Relaxed point defects in BaO (Fm-3m)

Each is one defect in a periodic cell, named by the atoms that it adds and removes. Nearby atoms may have rearranged, and its site needn't be the most stable one. Unless it was free, the lattice is the bulk crystal's, which may come from another functional.

One interstitial Co atom (Ba27CoO27, charge +3, atomic moments summing to 3.7 μB), loosely relaxed in r2SCAN:
55
Lattice="-8.316 0 8.316 0 8.316 8.316 -8.316 8.316 0" pbc="T T T"
O -2.734 2.676 2.685
O -5.633 5.593 2.707
Ba -0.091 2.748 2.758
Ba -2.81 5.524 2.773
O -8.337 8.303 2.785
Ba -5.576 8.276 2.767
Ba -2.809 2.763 5.532
O -8.272 5.527 5.536
Ba -5.569 5.533 5.54
Ba -8.318 8.32 5.522
O -5.559 8.273 5.527
Ba -2.81 8.287 5.538
O -11.122 8.389 5.53
O -8.396 11.093 5.52
O -5.631 2.698 5.598
Ba -0.091 5.541 5.55
O -2.736 5.61 5.616
Ba -5.803 10.905 5.71
Ba -10.849 5.854 5.871
O -11.12 11.08 8.219
O -8.34 2.778 8.31
Ba -5.574 2.76 8.281
Ba -8.319 5.516 8.327
O -5.563 5.52 8.274
Ba -2.813 5.527 8.298
O -13.864 8.302 8.309
Ba -11.131 8.302 8.31
O -8.373 8.301 8.311
Ba -5.554 8.302 8.308
O -2.817 8.304 8.311
Ba -0.038 8.299 8.312
Ba -8.317 11.09 8.292
O -5.564 11.083 8.343
Ba -2.813 11.077 8.328
O -8.342 13.826 8.309
Ba -5.576 13.847 8.344
O -11.125 5.523 8.401
Ba -10.846 10.745 10.753
Ba -5.815 5.707 10.903
O -8.402 5.511 11.103
O -11.123 8.214 11.092
Ba -8.321 8.285 11.097
O -5.562 8.338 11.092
Ba -2.813 8.311 11.088
O -8.271 11.073 11.081
Ba -5.57 11.072 11.081
Ba -8.336 13.832 11.097
O -11.31 13.584 11.343
O -13.457 11.379 11.376
Co -12.241 12.468 12.456
O -13.456 13.552 13.543
O -11.311 11.35 13.573
O -8.336 8.301 13.833
Ba -8.333 11.086 13.84
Ba -5.575 8.327 13.852

One interstitial Co atom (Ba27CoO27, charge +1, atomic moments summing to 2 μB), loosely relaxed in r2SCAN:
55
Lattice="-8.316 0 8.316 0 8.316 8.316 -8.316 8.316 0" pbc="T T T"
Ba -2.718 2.703 0.048
O -5.625 5.613 2.704
O -2.735 2.717 2.821
Ba -5.519 2.768 2.774
Ba -8.278 5.517 2.759
Ba -2.786 5.506 2.773
O -8.321 8.298 2.774
Ba -5.532 8.276 2.76
O -8.264 5.483 5.49
Ba -5.517 5.5 5.493
O -5.505 8.239 5.495
Ba -8.314 8.283 5.522
Ba -11.057 11.034 5.549
Ba -8.257 2.699 5.565
O -5.488 2.682 5.6
Ba -10.974 5.478 5.641
O -2.701 5.466 5.594
O -11.036 8.228 5.572
Ba -2.717 8.233 5.561
O -8.247 11.013 5.577
Ba -5.502 10.935 5.667
O -5.518 5.506 8.086
Ba -8.425 5.497 8.186
Ba -5.513 8.404 8.19
O -13.841 8.304 8.31
Ba -11.098 8.3 8.31
Ba -13.822 11.081 8.313
Ba -8.326 11.077 8.313
Ba -11.098 13.807 8.307
O -8.317 13.825 8.317
Ba -8.297 16.593 8.302
O -8.252 2.768 8.371
O -11.095 5.496 8.358
O -8.231 8.227 8.358
O -2.782 8.239 8.366
O -11.05 11.034 8.381
O -5.513 11.078 8.366
Ba -6.032 6.036 10.481
O -8.472 5.533 11.073
O -11.126 8.287 11.108
Ba -8.424 8.407 11.082
O -5.548 8.464 11.08
Ba -11.035 11.021 11.127
Ba -16.597 11.089 11.112
O -8.306 11.111 11.111
Ba -11.1 16.586 11.104
O -11.461 13.755 11.242
O -13.776 11.361 11.252
Co -13.031 12.949 12.131
O -8.246 8.229 13.832
O -13.716 13.683 13.789
Ba -16.599 13.795 13.819
Ba -13.816 16.586 13.826
O -10.954 10.932 13.984
Ba -13.837 13.821 16.612

One interstitial Co atom (Ba27CoO27, charge -1), loosely relaxed in r2SCAN:
55
Lattice="-8.316 0 8.316 0 8.316 8.316 -8.316 8.316 0" pbc="T T T"
O -5.544 5.5 2.628
O -2.82 2.673 2.844
Ba -8.236 5.508 2.79
Ba -2.843 5.504 2.836
O -8.351 8.264 2.794
Ba -5.553 8.262 2.784
Ba -8.364 11.018 2.79
O -5.504 2.721 5.527
Ba -5.511 5.505 5.548
O -5.508 8.278 5.519
Ba -8.252 8.37 5.55
O -8.173 5.499 5.566
Ba -2.779 8.272 5.587
Ba -11.093 11.065 5.58
O -8.261 11.079 5.574
Ba -8.345 13.827 5.568
O -2.704 5.5 5.65
O -10.991 8.363 5.67
Ba -10.798 5.649 5.828
O -5.587 5.516 8.17
O -8.326 2.758 8.319
Ba -8.358 5.478 8.318
O -13.862 8.262 8.254
O -8.333 8.276 8.331
Ba -5.57 8.396 8.252
Ba -8.32 11.111 8.322
O -5.555 11.091 8.26
O -8.288 13.846 8.291
Ba -8.323 16.58 8.338
O -11.133 5.487 8.449
O -2.793 8.253 8.376
Ba -11.101 8.362 8.388
Ba -13.877 11.044 8.353
Ba -2.787 11.021 8.367
O -11.093 11.061 8.376
Ba -11.177 13.821 8.448
Ba -6.037 5.809 10.811
O -5.665 8.445 10.995
O -14.003 10.864 11.006
O -8.576 5.428 11.106
O -11.126 8.284 11.145
Ba -8.42 8.389 11.1
O -8.344 11.032 11.105
Ba -5.548 11.075 11.098
O -10.758 13.782 11.14
Ba -11.148 11.124 11.17
Ba -11.14 16.522 11.16
Co -12.346 13.711 12.094
O -13.673 13.838 13.537
Ba -13.757 11.184 13.713
Ba -13.8 16.548 13.797
O -8.265 8.255 13.866
Ba -8.288 11.027 13.881
O -10.987 10.94 13.998
Ba -13.836 13.825 16.605

One interstitial Co atom (Ba27CoO27, atomic moments summing to 1.1 μB), relaxed in r2SCAN:
55
Lattice="-8.316 0 8.316 0 8.316 8.316 -8.316 8.316 0" pbc="T T T"
O -5.564 5.497 2.651
O -2.818 2.683 2.838
Ba -8.265 5.509 2.802
Ba -2.833 5.509 2.836
O -8.368 8.266 2.797
Ba -5.563 8.284 2.783
Ba -8.354 11.026 2.797
O -5.504 2.722 5.515
Ba -5.519 5.51 5.549
O -5.507 8.298 5.512
O -8.181 5.5 5.562
O -2.689 5.503 5.63
Ba -2.772 8.285 5.59
Ba -8.261 8.361 5.558
Ba -11.092 11.055 5.579
O -8.25 11.078 5.576
Ba -8.348 13.831 5.559
O -11.005 8.333 5.659
Ba -10.778 5.628 5.901
O -5.569 5.498 8.177
O -13.865 8.255 8.248
Ba -5.564 8.394 8.247
O -5.559 11.091 8.242
O -8.327 2.763 8.323
Ba -8.361 5.484 8.321
O -8.325 8.242 8.342
Ba -13.875 11.037 8.336
Ba -8.327 11.105 8.329
O -8.285 13.832 8.289
Ba -5.533 13.828 8.331
Ba -8.326 16.576 8.343
Ba -11.104 8.349 8.393
O -2.794 8.264 8.379
Ba -2.785 11.02 8.379
O -11.091 11.051 8.379
Ba -11.155 13.829 8.38
O -11.13 5.481 8.467
Ba -6.051 5.791 10.757
O -5.641 8.393 11.002
O -13.97 10.926 11.013
O -8.549 5.439 11.117
O -11.124 8.299 11.145
Ba -8.417 8.383 11.107
O -8.366 11.037 11.103
Ba -5.554 11.052 11.102
O -10.849 13.797 11.067
Ba -11.124 16.584 11.147
Ba -11.139 11.063 11.157
Co -12.304 13.734 12.147
O -13.639 13.847 13.47
Ba -13.78 11.146 13.761
Ba -13.812 16.575 13.823
O -8.258 8.256 13.866
Ba -8.291 11.019 13.884
O -11 10.982 13.988

One interstitial Co atom (Ba27CoO27, charge +2, atomic moments summing to 2.9 μB), relaxed in r2SCAN:
55
Lattice="-8.316 0 8.316 0 8.316 8.316 -8.316 8.316 0" pbc="T T T"
Ba -2.698 2.709 0.049
Ba -8.223 5.542 2.738
O -5.614 5.634 2.665
O -2.719 2.708 2.824
Ba -5.512 2.782 2.774
Ba -2.776 5.522 2.76
O -8.322 8.292 2.79
O -8.292 5.483 5.483
Ba -5.511 5.506 5.49
O -5.494 8.225 5.495
Ba -8.312 8.272 5.515
Ba -11.053 11.039 5.55
Ba -8.252 2.705 5.564
O -5.484 2.672 5.609
Ba -10.939 5.498 5.614
O -2.703 5.469 5.59
O -11.028 8.22 5.575
Ba -2.701 8.243 5.553
O -8.235 11.008 5.598
Ba -5.546 10.817 5.774
O -5.511 5.513 8.088
Ba -8.414 5.498 8.191
Ba -5.487 8.401 8.198
O -11.097 5.498 8.312
O -13.816 8.305 8.302
Ba -11.094 8.299 8.307
Ba -13.817 11.09 8.294
Ba -8.318 11.078 8.327
Ba -11.092 13.812 8.289
O -8.311 13.814 8.317
O -8.238 2.762 8.377
O -8.177 8.203 8.394
O -2.769 8.235 8.367
O -11.031 11.036 8.39
O -5.495 11.094 8.379
Ba -6.002 6.105 10.459
O -8.449 5.537 11.064
Ba -13.839 8.306 11.065
O -11.11 8.313 11.105
Ba -8.411 8.408 11.095
O -5.531 8.493 11.077
Ba -10.972 11.012 11.101
Ba -16.606 11.098 11.12
O -8.309 11.122 11.118
Ba -11.096 16.599 11.105
O -13.77 11.341 11.295
O -11.727 13.696 11.278
Co -13.198 12.811 12.203
O -13.766 13.666 13.688
O -8.245 8.23 13.846
Ba -16.608 13.798 13.809
Ba -13.816 16.605 13.819
O -11.006 10.987 13.946
Ba -13.834 13.84 16.605
Ba -16.598 16.597 16.627

One interstitial Co atom (Ba27CoO27, charge +4, atomic moments summing to 4.6 μB), relaxed in r2SCAN:
55
Lattice="-8.316 0 8.316 0 8.316 8.316 -8.316 8.316 0" pbc="T T T"
Ba -2.789 2.764 0.037
Ba -5.563 5.528 0.038
O -2.713 2.683 2.691
O -5.63 5.606 2.694
Ba -2.791 0.027 2.768
Ba -0.065 2.761 2.763
Ba -2.792 5.526 2.769
O -8.332 8.302 2.788
Ba -5.561 8.259 2.766
Ba -5.562 0.031 5.539
Ba -8.292 2.765 5.536
Ba -2.791 2.765 5.537
O -8.271 5.522 5.526
Ba -5.559 5.526 5.536
Ba -0.064 5.53 5.542
Ba -8.327 8.306 5.518
O -5.549 8.252 5.526
Ba -2.79 8.26 5.538
O -11.117 8.364 5.526
O -8.383 11.084 5.526
O -5.63 2.686 5.61
O -2.714 5.607 5.611
Ba -10.815 5.821 5.831
Ba -5.839 10.801 5.813
O -11.116 11.082 8.248
O -8.334 2.78 8.309
Ba -5.562 2.762 8.265
Ba -8.328 5.51 8.311
O -5.55 5.521 8.257
Ba -2.791 5.526 8.269
O -13.858 8.302 8.31
Ba -11.127 8.302 8.309
O -8.343 8.301 8.311
Ba -5.543 8.303 8.308
O -2.815 8.303 8.31
Ba -0.02 8.301 8.311
Ba -8.327 11.096 8.306
O -8.335 13.826 8.311
O -11.119 5.521 8.371
O -5.551 11.083 8.361
Ba -5.843 5.808 10.804
Ba -10.812 10.781 10.787
O -8.386 5.52 11.095
O -11.116 8.242 11.093
Ba -8.329 8.299 11.102
O -5.549 8.357 11.093
O -8.269 11.081 11.091
Ba -5.56 11.082 11.084
Ba -8.295 13.84 11.085
O -13.515 11.414 11.413
O -11.414 13.511 11.411
Co -12.462 12.461 12.462
O -11.415 11.411 13.513
O -13.515 13.507 13.511
O -8.332 8.303 13.831
